Relaxed crystal structures

WO2I2 (C2/c), relaxed in HSE06+D3:
{"group": "C2/c", "cell": {"a": 16.875, "b": 3.927, "c": 7.446, "beta": 102.71}, "sites": [["W", "4e", 0, 0.073, 0.25], ["O", "4e", 0, 0.5143, 0.25], ["O", "4a", 0, 0, 0], ["I", "8f", 0.1614, 1.0037, 0.3305]]}

NbO2I (Pnma), relaxed in HSE06+D3:
{"group": "Pnma", "cell": {"a": 20.461, "b": 3.73, "c": 3.885}, "sites": [["Nb", "4c", 0.0674, 0.25, 0.0467], ["O", "4c", 0.9673, 0.25, 0.0077], ["O", "4c", 0.0745, 0.25, 0.5018], ["I", "4c", 0.8226, 0.25, 0.0042]]}

Nb2O3I4 (C2), relaxed in HSE06+D3:
{"group": "C2", "cell": {"a": 17.662, "b": 3.879, "c": 7.187, "beta": 103.45}, "sites": [["Nb", "4c", 0.052, 0.05, 0.7582], ["O", "4c", 0.052, 0.5075, 0.7823], ["O", "2b", 0, 1.0066, 0.5], ["I", "4c", 0.1009, 0.9906, 0.1726], ["I", "4c", 0.1987, 0.997, 0.7281]]}

Nb4O5I8 (C2), relaxed in HSE06+D3:
{"group": "C2", "cell": {"a": 17.798, "b": 3.877, "c": 14.199, "beta": 116.14}, "sites": [["Nb", "4c", 0.0221, 0.038, 0.9073], ["Nb", "4c", 0.0802, 0.0537, 0.6404], ["O", "4c", 0.0231, 0.5047, 0.904], ["O", "4c", 0.0836, 0.5114, 0.6531], ["O", "2b", 0, 0.0104, 0.5], ["I", "4c", 0.138, 1.0012, 0.113], ["I", "4c", 0.1665, 0.9969, 0.8673], ["I", "4c", 0.0625, 0.9935, 0.3172], ["I", "4c", 0.2206, 0.9988, 0.6174]]}

TiOI2 (Imm2), relaxed in HSE06+D3:
{"group": "Imm2", "cell": {"a": 3.862, "b": 13.698, "c": 3.786}, "sites": [["Ti", "2a", 0, 0, 0.054], ["O", "2a", 0, 0, 0.4983], ["I", "4d", 0, 0.6442, 0.4912]]}

W2O3I4 (C2/m), relaxed in HSE06+D3:
{"group": "C2/m", "cell": {"a": 17.443, "b": 3.774, "c": 7.298, "beta": 102.69}, "sites": [["W", "4i", 0.0468, 0, 0.2567], ["O", "2a", 0, 0, 0], ["O", "4i", 0.4543, 0, 0.728], ["I", "4i", 0.1037, 0, 0.6533], ["I", "4i", 0.1943, 0, 0.2129]]}

Nb4O5I10 (C2), relaxed in HSE06+D3:
{"group": "C2", "cell": {"a": 17.743, "b": 3.889, "c": 18.203, "beta": 119.13}, "sites": [["Nb", "4c", 0.027, 0.052, 0.1129], ["Nb", "4c", 0.2879, 0.0483, 0.3266], ["O", "2a", 0, 0.008, 0], ["O", "4c", 0.034, 0.5078, 0.1234], ["O", "4c", 0.2806, 0.5058, 0.3208], ["I", "4c", 0.8703, 0.9959, 0.0966], ["I", "4c", 0.1129, 0.9926, 0.2955], ["I", "4c", 0.3438, 0.9983, 0.4894], ["I", "4c", 0.2012, 0.9888, 0.1448], ["I", "4c", 0.4322, 0.9987, 0.3184]]}

UO2I2 (Cmmm), relaxed in HSE06+D3:
{"group": "Cmmm", "cell": {"a": 8.197, "b": 8.069, "c": 4.473}, "sites": [["U", "2a", 0, 0, 0], ["O", "4g", 0.2108, 0, 0], ["I", "4j", 0, 0.2623, 0.5]]}

Nb4O5I10 (C2), relaxed in HSE06+D3:
{"group": "C2", "cell": {"a": 21.651, "b": 3.894, "c": 13.043, "beta": 95.72}, "sites": [["Nb", "4c", 0.9175, 0.052, 0.0305], ["Nb", "4c", 0.8486, 0.0474, 0.3292], ["O", "2a", 0, 0.0027, 0], ["O", "4c", 0.9126, 0.5062, 0.0396], ["O", "4c", 0.851, 0.5034, 0.3213], ["I", "4c", 0.8627, 0.9956, 0.8402], ["I", "4c", 0.7996, 0.9883, 0.1159], ["I", "4c", 0.7334, 0.9978, 0.3754], ["I", "4c", 0.9665, 0.9873, 0.243], ["I", "4c", 0.9095, 0.9961, 0.5156]]}

Nb4O5I10 (P2), relaxed in HSE06+D3:
{"group": "P2", "cell": {"a": 19.456, "b": 3.876, "c": 7.341, "beta": 93.95}, "sites": [["Nb", "2e", 0.042, 0.052, 0.7369], ["Nb", "2e", 0.6107, 0.5397, 0.0887], ["O", "1b", 0, 0.0119, 0.5], ["O", "2e", 0.0418, 0.5104, 0.7629], ["O", "2e", 0.605, 0.0001, 0.0825], ["I", "2e", 0.0916, 0.9945, 0.1262], ["I", "2e", 0.1714, 0.9998, 0.6471], ["I", "2e", 0.4765, 0.4856, 0.2395], ["I", "2e", 0.6606, 0.4925, 0.4316], ["I", "2e", 0.7256, 0.4934, 0.918]]}
